Relaxed structures: R-3m Bi(0001) on P21/c Ba2Bi2O5(10-1)

4 cells of Bi(0001) on 1 of Ba2Bi2O5(10-1), with [10-10] along [010]; the film is strained by −3.7% and −4.7% in the plane and +6.8% along its normal. The learned potential PET-MAD placed the film on the substrate, for up to three pairs of terminations. DFT then relaxed up to 6 Å on each side of the interface, with the rest of the substrate held and the rest of the film rigid, and the same atoms of each slab alone.

The interface (Ba16Bi40O40), relaxed in r2SCAN+rVV10:
96
Lattice="7.5427 0 0 0 8.6203 0 0 0 46.08" pbc="T T F"
Ba 0.66 6.762 6.928
O 1.459 0.677 7.045
Bi 2.479 2.457 7.157
O 2.978 6.426 7.446
O 0.318 3.999 7.547
O 4.264 1.748 8.02
Bi 4.588 5.367 8.081
Ba 6.76 1.452 8.279
O 5.864 7.023 8.262
Ba 3.182 8.35 9.243
O 1.994 2.577 9.29
Bi 0.833 4.322 9.59
O 0.628 8.157 9.751
O 3.927 5.553 10.081
O 6.839 3.179 10.392
Bi 6.623 7.065 10.566
O 5.502 0.195 10.847
Ba 4.309 2.9 10.82
Ba 0.582 1.342 11.926
O 1.77 4.078 11.885
Bi 2.849 5.858 12.158
O 3.107 1.109 12.309
O 0 7.272 12.644
O 4.436 4.816 12.979
Bi 4.694 0.066 13.131
O 5.773 1.847 13.403
Ba 6.961 4.582 13.363
O 2.001 5.739 14.425
Ba 3.19 3.003 14.466
Bi 0.923 7.52 14.697
O 0.665 2.77 14.849
O 3.771 0.313 15.184
O 6.878 6.477 15.519
Bi 6.62 1.727 15.671
O 5.541 3.508 15.943
Ba 4.353 6.244 15.902
Ba 0.582 4.665 17.006
O 1.77 7.401 16.965
Bi 2.849 0.561 17.237
O 3.107 4.432 17.389
O 0 1.975 17.724
O 4.436 8.138 18.059
Bi 4.694 3.389 18.211
Ba 6.961 7.905 18.442
O 5.773 5.169 18.483
O 2.001 0.442 19.505
Ba 3.19 6.326 19.546
Bi 0.923 2.222 19.777
O 0.665 6.093 19.929
O 3.771 3.636 20.264
O 6.878 1.179 20.599
Bi 6.62 5.05 20.751
Ba 4.356 0.933 21.024
O 5.581 6.839 20.963
O 1.744 2.072 22.054
Ba 0.548 8.005 22.081
Bi 2.827 3.84 22.323
O 3.067 7.688 22.472
O 0.062 5.399 22.885
O 4.388 2.789 23.161
Bi 4.636 6.591 23.246
O 5.717 8.382 23.529
Ba 6.947 2.544 23.657
Ba 2.976 0.84 24.619
O 2.047 3.821 24.592
O 0.49 0.468 24.791
Bi 0.819 5.498 24.862
O 4.172 6.934 25.319
O 6.771 4.435 25.523
Bi 6.237 8.378 25.667
O 5.234 1.564 25.863
Ba 4.386 4.205 25.9
Bi 5.928 2.053 28.621
Bi 2.074 8.526 28.611
Bi 2.018 4.172 28.782
Bi 5.857 6.321 28.757
Bi 4.58 8.553 30.321
Bi 0.826 1.977 30.443
Bi 4.594 4.139 30.428
Bi 0.847 6.411 30.399
Bi 3.31 2.04 33.086
Bi 7.088 4.196 33.079
Bi 3.326 6.348 33.074
Bi 7.081 8.505 33.09
Bi 5.826 2.039 34.779
Bi 2.054 4.194 34.779
Bi 5.826 6.349 34.779
Bi 2.054 8.505 34.779
Bi 0.768 2.036 37.476
Bi 4.54 4.191 37.476
Bi 0.768 6.347 37.476
Bi 4.54 8.502 37.476
Bi 3.274 2.038 39.174
Bi 7.046 4.193 39.174
Bi 3.274 6.348 39.174
Bi 7.046 8.503 39.174

The strained slab of R-3m Bi(0001) alone (Bi24), relaxed in r2SCAN+rVV10:
24
Lattice="7.5427 0 0 0 8.6203 0 0 0 24" pbc="T T F"
Bi 5.855 2.045 6.766
Bi 2.084 4.2 6.768
Bi 5.855 6.354 6.765
Bi 2.084 8.511 6.766
Bi 0.817 2.046 8.467
Bi 4.589 4.201 8.466
Bi 0.818 6.358 8.466
Bi 4.591 8.511 8.466
Bi 3.312 2.033 11.149
Bi 7.083 4.187 11.149
Bi 3.311 6.343 11.149
Bi 7.083 8.497 11.15
Bi 5.817 2.036 12.84
Bi 2.046 4.191 12.84
Bi 5.817 6.346 12.84
Bi 2.046 8.501 12.84
Bi 0.76 2.033 15.536
Bi 4.531 4.188 15.536
Bi 0.76 6.343 15.536
Bi 4.531 8.498 15.536
Bi 3.265 2.034 17.235
Bi 7.037 4.189 17.235
Bi 3.265 6.345 17.235
Bi 7.037 8.5 17.235
